Relaxed structures: I4/mmm TiH2(101) on P63mc AlN(0001)A

4 cells of TiH2(101) on 4 of AlN(0001)A, with [010] along [11-20]; the film is strained by +2.3% and −2.9% in the plane and +0.2% along its normal. The learned potential PET-MAD placed the film on the substrate, for up to three pairs of terminations. DFT then relaxed up to 6 Å on each side of the interface, with the rest of the substrate held and the rest of the film rigid, and the same atoms of each slab alone.

The interface (36 Al, 32 H, 36 N and 16 Ti atoms), relaxed in r2SCAN+rVV10:
120
Lattice="6.2031 0 0 -3.1016 5.3721 0 0 0 44.8" pbc="T T F"
N 1.55 0.866 6.614
N -0.026 3.592 6.614
N 3.122 3.594 6.611
Al 0.213 1.912 7.147
Al 2.885 1.915 7.146
Al 1.548 4.227 7.146
Al -1.552 4.475 7.06
N -0.023 1.776 9.001
N 3.123 1.777 9
N -1.551 4.476 9.029
N 1.55 4.501 9
Al 1.55 0.866 9.575
Al 4.651 0.894 9.601
Al -0.026 3.595 9.575
Al 3.126 3.595 9.575
N 1.551 0.895 11.472
N 4.652 0.895 11.472
N 0 3.581 11.472
N 3.102 3.581 11.472
Al 0 1.791 12.061
Al 3.102 1.791 12.061
Al -1.551 4.477 12.061
Al 1.551 4.477 12.061
N 0 1.791 13.958
N 3.102 1.791 13.958
N -1.551 4.477 13.958
N 1.551 4.477 13.958
Al 1.551 0.895 14.547
Al 4.652 0.895 14.547
Al 0 3.581 14.547
Al 3.102 3.581 14.547
N 1.551 0.895 16.444
N 4.652 0.895 16.444
N 0 3.581 16.444
N 3.102 3.581 16.444
Al 0 1.791 17.032
Al 3.102 1.791 17.032
Al -1.551 4.477 17.032
Al 1.551 4.477 17.032
N 0 1.791 18.93
N 3.102 1.791 18.93
N -1.551 4.477 18.93
N 1.551 4.477 18.93
Al 1.551 0.895 19.518
Al 4.652 0.895 19.518
Al 0 3.581 19.518
Al 3.102 3.581 19.518
N 1.551 0.895 21.416
N 4.652 0.895 21.416
N 0 3.581 21.416
N 3.102 3.581 21.416
Al 0 1.791 22.004
Al 3.102 1.791 22.004
Al -1.551 4.477 22.004
Al 1.551 4.477 22.004
N 0.009 1.797 23.917
N 3.097 1.796 23.903
N -1.543 4.483 23.903
N 1.552 4.473 23.903
Al 4.651 0.896 24.444
Al 1.557 0.89 24.504
Al -0.003 3.592 24.503
Al 3.114 3.59 24.467
N 4.643 0.893 26.32
N 1.569 0.895 26.428
N 0.007 3.602 26.427
N 3.122 3.596 26.367
Al -0.019 1.783 26.942
Al 3.13 1.81 26.901
Al 1.579 4.497 26.901
Al -1.559 4.475 27.122
H 3.425 2.031 28.598
H 1.915 4.651 28.597
N -0.244 1.659 28.741
H -0.192 5.27 29.219
H 1.483 2.658 29.373
Ti 1.255 0.82 29.821
Ti 4.526 0.832 29.805
Ti -0.223 3.381 29.821
Ti 2.95 3.506 29.841
H -1.711 4.393 30.519
H 2.938 1.692 30.557
H 1.377 4.394 30.556
H -0.183 1.692 30.739
H 1.392 0.787 31.771
H 4.473 0.785 31.773
H -0.167 3.487 31.771
H 2.938 3.479 31.767
Ti -1.708 4.377 32.45
Ti -0.164 1.687 32.467
Ti 2.937 1.681 32.461
Ti 1.381 4.377 32.46
H 1.393 2.578 33.111
H 4.488 2.579 33.11
H -0.162 5.261 33.102
H 2.941 5.256 33.111
H -0.142 1.648 34.404
H 2.96 1.648 34.404
H -1.693 4.334 34.404
H 1.409 4.334 34.404
Ti 1.408 2.537 35.027
Ti 4.509 2.537 35.027
Ti -0.143 5.223 35.027
Ti 2.959 5.223 35.027
H 1.41 0.735 35.688
H 4.511 0.735 35.688
H -0.141 3.421 35.688
H 2.961 3.421 35.688
H 1.409 2.487 36.933
H 4.511 2.487 36.933
H -0.142 5.173 36.933
H 2.96 5.173 36.933
Ti 1.409 0.693 37.532
Ti 4.511 0.693 37.532
Ti -0.142 3.379 37.532
Ti 2.96 3.379 37.532
H -0.142 1.588 38.313
H 2.96 1.588 38.313
H -1.693 4.274 38.313
H 1.409 4.274 38.313

The strained slab of I4/mmm TiH2(101) alone (32 H and 16 Ti atoms), relaxed in r2SCAN+rVV10:
48
Lattice="6.2031 0 0 -3.1016 5.3721 0 0 0 22.4" pbc="T T F"
H 1.37 2.642 6.499
H 4.472 2.642 6.499
H -0.18 5.328 6.499
H 2.921 5.328 6.499
Ti 1.371 0.852 7.338
Ti 4.473 0.852 7.338
Ti -0.18 3.538 7.338
Ti 2.922 3.538 7.338
H -0.178 1.745 7.951
H 2.924 1.745 7.951
H -1.729 4.431 7.951
H 1.373 4.431 7.951
H 1.382 0.841 9.225
H 4.484 0.841 9.225
H -0.169 3.527 9.225
H 2.933 3.527 9.225
Ti -0.166 1.736 9.912
Ti 2.935 1.736 9.912
Ti -1.717 4.422 9.912
Ti 1.385 4.422 9.912
H 1.387 2.624 10.547
H 4.488 2.624 10.547
H -0.164 5.31 10.547
H 2.937 5.31 10.547
H -0.151 1.701 11.84
H 2.951 1.701 11.84
H -1.702 4.387 11.84
H 1.4 4.387 11.84
Ti 1.399 2.589 12.463
Ti 4.5 2.589 12.463
Ti -0.152 5.275 12.463
Ti 2.95 5.275 12.463
H 1.401 0.788 13.124
H 4.502 0.788 13.124
H -0.15 3.474 13.124
H 2.952 3.474 13.124
H 1.4 2.54 14.369
H 4.502 2.54 14.369
H -0.151 5.226 14.369
H 2.951 5.226 14.369
Ti 1.4 0.746 14.968
Ti 4.502 0.746 14.968
Ti -0.151 3.432 14.968
Ti 2.951 3.432 14.968
H -0.151 1.641 15.749
H 2.951 1.641 15.749
H -1.702 4.327 15.749
H 1.4 4.327 15.749

The interface (36 Al, 32 H, 36 N and 16 Ti atoms), relaxed in r2SCAN+rVV10:
120
Lattice="6.2031 0 0 -3.1016 5.3721 0 0 0 44.8" pbc="T T F"
Al 4.652 2.683 6.714
N 4.652 1.018 7.555
N -0.111 3.517 7.559
N 3.21 3.516 7.558
N 1.548 0.893 7.8
Al 1.549 4.474 7.957
Al 0.085 1.739 8.316
Al 3.015 1.738 8.316
Al -1.552 4.575 8.315
N 1.549 4.475 9.973
N -0.009 1.795 10.179
N 3.11 1.794 10.179
N -1.552 4.465 10.179
Al 1.55 0.893 10.733
Al 4.651 0.88 10.716
Al 0.01 3.589 10.715
Al 3.088 3.586 10.713
N 1.551 0.895 12.609
N 4.652 0.895 12.609
N 0 3.581 12.609
N 3.102 3.581 12.609
Al 0 1.791 13.198
Al 3.102 1.791 13.198
Al -1.551 4.477 13.198
Al 1.551 4.477 13.198
N 0 1.791 15.095
N 3.102 1.791 15.095
N -1.551 4.477 15.095
N 1.551 4.477 15.095
Al 1.551 0.895 15.684
Al 4.652 0.895 15.684
Al 0 3.581 15.684
Al 3.102 3.581 15.684
N 1.551 0.895 17.581
N 4.652 0.895 17.581
N 0 3.581 17.581
N 3.102 3.581 17.581
Al 0 1.791 18.17
Al 3.102 1.791 18.17
Al -1.551 4.477 18.17
Al 1.551 4.477 18.17
N 0 1.791 20.067
N 3.102 1.791 20.067
N -1.551 4.477 20.067
N 1.551 4.477 20.067
Al 1.551 0.895 20.655
Al 4.652 0.895 20.655
Al 0 3.581 20.655
Al 3.102 3.581 20.655
N 1.551 0.895 22.553
N 4.652 0.895 22.553
N 0 3.581 22.553
N 3.102 3.581 22.553
Al -0.008 1.796 23.143
Al 3.11 1.796 23.143
Al -1.551 4.467 23.143
Al 1.551 4.477 23.126
N 1.552 4.477 24.994
N -0.008 1.797 25.053
N 3.112 1.796 25.052
N -1.549 4.467 25.051
Al 1.552 0.896 25.517
Al 4.654 0.844 25.667
Al 0.046 3.608 25.666
Al 3.059 3.608 25.665
N 1.553 0.896 27.43
N 4.655 0.912 27.531
N -0.012 3.575 27.53
N 3.117 3.575 27.528
Al -0.01 1.799 27.75
Al 3.116 1.8 27.75
Al -1.55 4.463 27.751
H 1.556 4.476 29.279
H 0.02 1.781 29.478
H 3.087 1.782 29.477
H -1.549 4.496 29.478
Ti 4.654 0.837 29.871
Ti 0.055 3.612 29.872
Ti 3.055 3.61 29.878
Ti 1.554 0.896 30.014
H 4.652 2.683 30.547
H 1.55 2.698 30.606
H 0.012 5.364 30.605
H 3.09 5.364 30.604
H 1.538 0.885 31.908
H 4.64 0.882 31.859
H -0.01 3.573 31.859
H 3.087 3.573 31.861
Ti 1.537 2.686 32.534
Ti 4.64 2.674 32.5
Ti -0.004 5.356 32.533
Ti 3.078 5.357 32.533
H -0.025 1.777 33.169
H 3.084 1.777 33.168
H -1.572 4.456 33.168
H 1.53 4.462 33.175
H 1.492 2.647 34.472
H 4.593 2.647 34.472
H -0.059 5.333 34.472
H 3.043 5.333 34.472
Ti -0.065 1.749 35.096
Ti 3.036 1.749 35.096
Ti -1.616 4.435 35.096
Ti 1.486 4.435 35.096
H 1.477 0.847 35.756
H 4.579 0.847 35.756
H -0.073 3.533 35.756
H 3.028 3.533 35.756
H -0.107 1.724 37.002
H 2.995 1.724 37.002
H -1.658 4.41 37.002
H 1.444 4.41 37.002
Ti 1.441 0.826 37.6
Ti 4.542 0.826 37.6
Ti -0.11 3.512 37.6
Ti 2.991 3.512 37.6
H 1.441 2.618 38.381
H 4.542 2.618 38.381
H -0.11 5.304 38.381
H 2.991 5.304 38.381
